Relaxed surfaces of C3V4Zn2 (P-3m1)

Miller indices refer to the conventional cell with roughly a = 2.9 Å, c = 13.2 Å. A slab's termination, or an adsorbate's site, needn't be the most stable one. Unless it was free, the lattice is the bulk crystal's, which may come from another functional.

A (0001) slab with CO added as an adsorbate (10 C, 1 O, 12 V and 6 Zn atoms), relaxed in r2SCAN with the first 18 atoms held:
29
Lattice="0 5.0159 0 -4.3439 2.508 0 0 0 25.873" pbc="T T F"
Zn -1.448 0.836 6.082
Zn -2.896 3.344 6.082
Zn 0 3.344 6.082
V 0 0 8.178
V -1.448 2.508 8.178
V -2.896 5.016 8.178
C -2.896 1.672 9.221
C 0 1.672 9.221
C -1.448 4.18 9.221
V -1.448 0.836 10.449
V -2.896 3.344 10.449
V 0 3.344 10.449
C 0 0 11.687
C -1.448 2.508 11.687
C -2.896 5.016 11.687
V -2.896 1.672 12.924
V 0 1.672 12.924
V -1.448 4.18 12.924
C -2.89 3.341 14.151
C 0 3.351 14.151
C -1.453 5.849 14.151
V 0 0.025 15.199
V -1.426 2.495 15.199
V -2.917 5.003 15.199
Zn -2.894 1.672 17.236
Zn -1.446 4.18 17.236
Zn -4.339 4.181 17.344
C -0.005 1.67 19.317
O -0.012 1.667 20.457

A (0001) slab with CO added as an adsorbate (10 C, 1 O, 12 V and 6 Zn atoms), relaxed in r2SCAN with the first 18 atoms held:
29
Lattice="0 5.0159 0 -4.3439 2.508 0 0 0 25.873" pbc="T T F"
Zn -1.448 0.836 6.082
Zn -2.896 3.344 6.082
Zn 0 3.344 6.082
V 0 0 8.178
V -1.448 2.508 8.178
V -2.896 5.016 8.178
C -2.896 1.672 9.221
C 0 1.672 9.221
C -1.448 4.18 9.221
V -1.448 0.836 10.449
V -2.896 3.344 10.449
V 0 3.344 10.449
C 0 0 11.687
C -1.448 2.508 11.687
C -2.896 5.016 11.687
V -2.896 1.672 12.924
V 0 1.672 12.924
V -1.448 4.18 12.924
C -1.448 0.836 14.141
C -2.896 3.344 14.16
C 0 3.344 14.16
V -0.011 0.006 15.199
V -1.448 2.495 15.199
V -2.885 5.022 15.199
Zn -2.873 1.659 17.307
Zn -0.023 1.659 17.307
Zn -1.448 4.206 17.307
C -1.448 0.836 18.923
O -1.448 0.836 20.084

A (0001) slab (9 C, 12 V and 6 Zn atoms), relaxed in HSE06+D4 with the first 18 atoms held:
27
Lattice="0 5.0159 0 -4.3439 2.508 0 0 0 25.873" pbc="T T F"
Zn -1.448 0.836 6.082
Zn -2.896 3.344 6.082
Zn 0 3.344 6.082
V 0 0 8.178
V -1.448 2.508 8.178
V -2.896 5.016 8.178
C -2.896 1.672 9.221
C 0 1.672 9.221
C -1.448 4.18 9.221
V -1.448 0.836 10.449
V -2.896 3.344 10.449
V 0 3.344 10.449
C 0 0 11.687
C -1.448 2.508 11.687
C -2.896 5.016 11.687
V -2.896 1.672 12.924
V 0 1.672 12.924
V -1.448 4.18 12.924
C -1.448 0.836 14.129
C -2.896 3.344 14.129
C 0 3.344 14.129
V 0 0 15.144
V -1.448 2.508 15.144
V -2.896 5.016 15.144
Zn -2.896 1.672 17.233
Zn 0 1.672 17.233
Zn -1.448 4.18 17.233

A (0001) slab with CO added as an adsorbate (10 C, 1 O, 12 V and 6 Zn atoms), relaxed in HSE06+D4 with the first 18 atoms held:
29
Lattice="0 5.0159 0 -4.3439 2.508 0 0 0 25.873" pbc="T T F"
Zn -1.448 0.836 6.082
Zn -2.896 3.344 6.082
Zn 0 3.344 6.082
V 0 0 8.178
V -1.448 2.508 8.178
V -2.896 5.016 8.178
C -2.896 1.672 9.221
C 0 1.672 9.221
C -1.448 4.18 9.221
V -1.448 0.836 10.449
V -2.896 3.344 10.449
V 0 3.344 10.449
C 0 0 11.687
C -1.448 2.508 11.687
C -2.896 5.016 11.687
V -2.896 1.672 12.924
V 0 1.672 12.924
V -1.448 4.18 12.924
C -2.888 3.339 14.126
C 0 3.353 14.126
C -1.455 5.848 14.126
V 0 0.025 15.148
V -1.426 2.496 15.149
V -2.917 5.004 15.148
Zn -1.448 4.181 17.178
Zn -2.896 6.686 17.178
Zn -4.34 4.18 17.273
C -0.002 1.67 19.285
O -0.007 1.669 20.417
